Relaxed surfaces of FN5Sc6 (C2/m)

Miller indices refer to the conventional cell with roughly a = 5.5 Å, b = 9.5 Å, c = 5.5 Å, beta = 109.5°. A slab's termination, or an adsorbate's site, needn't be the most stable one. Unless it was free, the lattice is the bulk crystal's, which may come from another functional.

A (131) slab (5 F, 25 N and 30 Sc atoms), relaxed in r2SCAN:
60
Lattice="7.1358 0 0 2.8544 8.5879 0 0 0 24.1654" pbc="T T F"
F 3.554 3.581 7.517
Sc 9.949 8.566 7.517
N 5.012 0.727 7.588
N 0.722 2.131 7.583
Sc 8.435 4.362 7.641
N 6.403 4.99 7.587
N 2.158 6.446 7.582
N 4.951 7.887 7.622
Sc 2.776 1.287 7.674
Sc 5.835 2.779 7.672
Sc 4.309 5.877 7.679
Sc 7.17 7.176 7.672
Sc 6.393 5.005 9.739
F 7.13 0.001 9.774
Sc 4.892 0.762 9.831
N 2.832 1.43 9.79
N 5.714 2.854 9.797
N 8.559 4.297 9.795
N 4.279 5.735 9.804
N 7.153 7.154 9.821
Sc 0.758 2.275 9.861
Sc 3.595 3.592 9.933
Sc 9.225 6.324 9.856
Sc 5.108 7.813 9.887
Sc 2.834 1.422 11.97
N 4.999 0.719 12.083
N 0.716 2.156 12.075
Sc 5.665 2.733 12.073
N 3.592 3.581 12.095
Sc 1.541 4.241 12.102
F 6.426 5.012 12.083
Sc 4.176 5.784 12.064
N 9.26 6.444 12.07
Sc 7.187 7.292 12.092
N 5 7.869 12.091
Sc 0.028 0.015 12.195
Sc 9.258 6.433 14.232
Sc 5.105 0.675 14.334
Sc 7.744 2.212 14.279
N 5.699 2.871 14.344
Sc 3.627 3.701 14.309
Sc 4.958 7.75 14.304
N 0.03 0.007 14.375
F 2.868 1.436 14.391
N 1.437 4.29 14.362
Sc 6.459 5.02 14.426
N 4.293 5.728 14.371
N 7.138 7.171 14.369
Sc 0.086 0.15 16.492
N 0.765 2.138 16.543
Sc 5.682 2.849 16.494
Sc 1.407 4.148 16.487
Sc 4.417 5.663 16.525
Sc 7.018 7.246 16.493
N 4.986 0.71 16.578
Sc 2.903 1.459 16.649
N 3.559 3.579 16.584
N 6.449 5.034 16.579
F 2.162 6.444 16.648
N 4.995 7.894 16.583

A (10-1) slab (5 F, 25 N and 30 Sc atoms), relaxed in r2SCAN:
60
Lattice="6.3805 0 0 0 9.5823 0 0 0 24.2298" pbc="T T F"
Sc 3.187 0 7.538
F 1.604 4.791 7.521
N 1.627 1.611 7.614
N 4.775 1.583 7.636
N 4.809 4.791 7.59
N 1.627 7.971 7.614
N 4.775 7.999 7.636
Sc 0.018 0 7.721
Sc 3.275 3.077 7.708
Sc 6.306 3.082 7.671
Sc 3.275 6.506 7.708
Sc 6.306 6.5 7.671
Sc 4.8 4.791 9.735
N 0.016 0 9.839
F 3.205 0 9.791
N 0.01 3.211 9.825
N 3.205 3.186 9.829
N 0.01 6.371 9.825
N 3.205 6.396 9.829
Sc 1.538 1.683 9.861
Sc 4.869 1.674 9.914
Sc 1.538 7.899 9.861
Sc 4.869 7.908 9.914
Sc 1.61 4.791 9.987
Sc 0.022 0 11.986
N 1.612 1.578 12.115
N 4.802 1.607 12.115
Sc 0.087 3.101 12.136
Sc 3.137 3.101 12.094
N 1.612 4.791 12.115
F 4.802 4.791 12.115
Sc 0.087 6.482 12.136
Sc 3.137 6.482 12.094
N 1.612 8.004 12.115
N 4.802 7.976 12.115
Sc 3.202 0 12.244
Sc 1.614 4.791 14.242
Sc 4.735 1.674 14.316
Sc 4.735 7.908 14.316
F 0.018 0 14.439
N 3.208 0 14.391
Sc 1.686 1.683 14.369
N 0.019 3.186 14.4
N 3.213 3.211 14.405
N 0.019 6.396 14.4
N 3.213 6.371 14.405
Sc 1.686 7.899 14.369
Sc 4.804 4.791 14.494
Sc 3.205 0 16.509
Sc 6.329 3.077 16.522
Sc 6.329 6.506 16.522
N 1.597 1.611 16.616
N 4.829 1.583 16.594
Sc 3.299 3.082 16.558
N 4.795 4.791 16.64
Sc 3.299 6.5 16.558
N 1.597 7.971 16.616
N 4.829 7.999 16.594
Sc 0.037 0 16.692
F 1.62 4.791 16.709

A (021) slab (6 F, 30 N and 36 Sc atoms), relaxed in r2SCAN:
72
Lattice="7.1358 0 0 -1.4195 10.9945 0 0 0 25.4787" pbc="T T F"
F 6.94 0.243 7.549
Sc 4.914 0.897 7.94
Sc 4.152 6.385 7.895
N 2.93 1.464 8.215
N 2.208 6.972 8.238
Sc 0.849 1.969 8.449
Sc 0.139 7.496 8.44
N 5.665 2.575 8.741
N 4.941 8.101 8.696
Sc 3.553 3.343 8.805
Sc 2.838 8.776 8.992
N 1.432 3.813 9.276
N 0.715 9.322 9.293
Sc 6.394 4.464 9.477
Sc 5.692 9.979 9.487
N 4.238 5.249 9.74
N 3.552 10.744 9.736
Sc 2.789 0.216 10
Sc 2.064 5.696 9.999
N 0.021 6.52 10.35
N 0.733 1.021 10.35
Sc 5.809 1.651 10.703
Sc 5.113 7.136 10.672
F 3.583 2.378 11.021
F 2.867 7.885 11.002
Sc 1.319 3.025 11.334
Sc 0.59 8.523 11.341
N 6.398 3.644 11.56
N 5.687 9.14 11.557
Sc 4.324 4.41 11.895
Sc 3.617 9.905 11.908
N 2.129 4.945 12.136
N 1.428 10.45 12.141
Sc 0.737 0.147 12.341
Sc 0.024 5.645 12.334
N 5.701 0.751 12.739
N 4.991 6.249 12.739
Sc 3.53 1.356 13.137
Sc 2.823 6.852 13.144
N 1.419 2.047 13.337
N 0.718 7.552 13.342
Sc 6.365 2.592 13.571
Sc 5.659 8.087 13.584
N 4.296 3.358 13.922
N 3.584 8.853 13.919
Sc 2.257 3.974 14.138
Sc 1.528 9.472 14.145
F -0.02 4.613 14.477
F -0.736 10.119 14.458
Sc 4.87 5.361 14.807
Sc 4.173 10.846 14.776
N 3.533 0.481 15.128
N 2.825 5.977 15.129
Sc 1.477 1.286 15.479
Sc 0.783 6.801 15.48
N 6.43 1.753 15.743
N 5.745 7.248 15.738
Sc 4.29 2.519 15.992
Sc 3.589 8.033 16.001
N 2.131 3.175 16.185
N 1.415 8.684 16.203
Sc 0.008 3.721 16.486
Sc -0.706 9.154 16.674
N 4.317 9.922 16.738
N 5.042 4.396 16.783
Sc 2.707 5.001 17.039
Sc 1.998 10.529 17.03
N 0.638 5.525 17.24
N 1.337 0.039 17.264
Sc 6.488 0.605 17.539
Sc 5.831 6.112 17.584
F 4.462 1.26 17.93
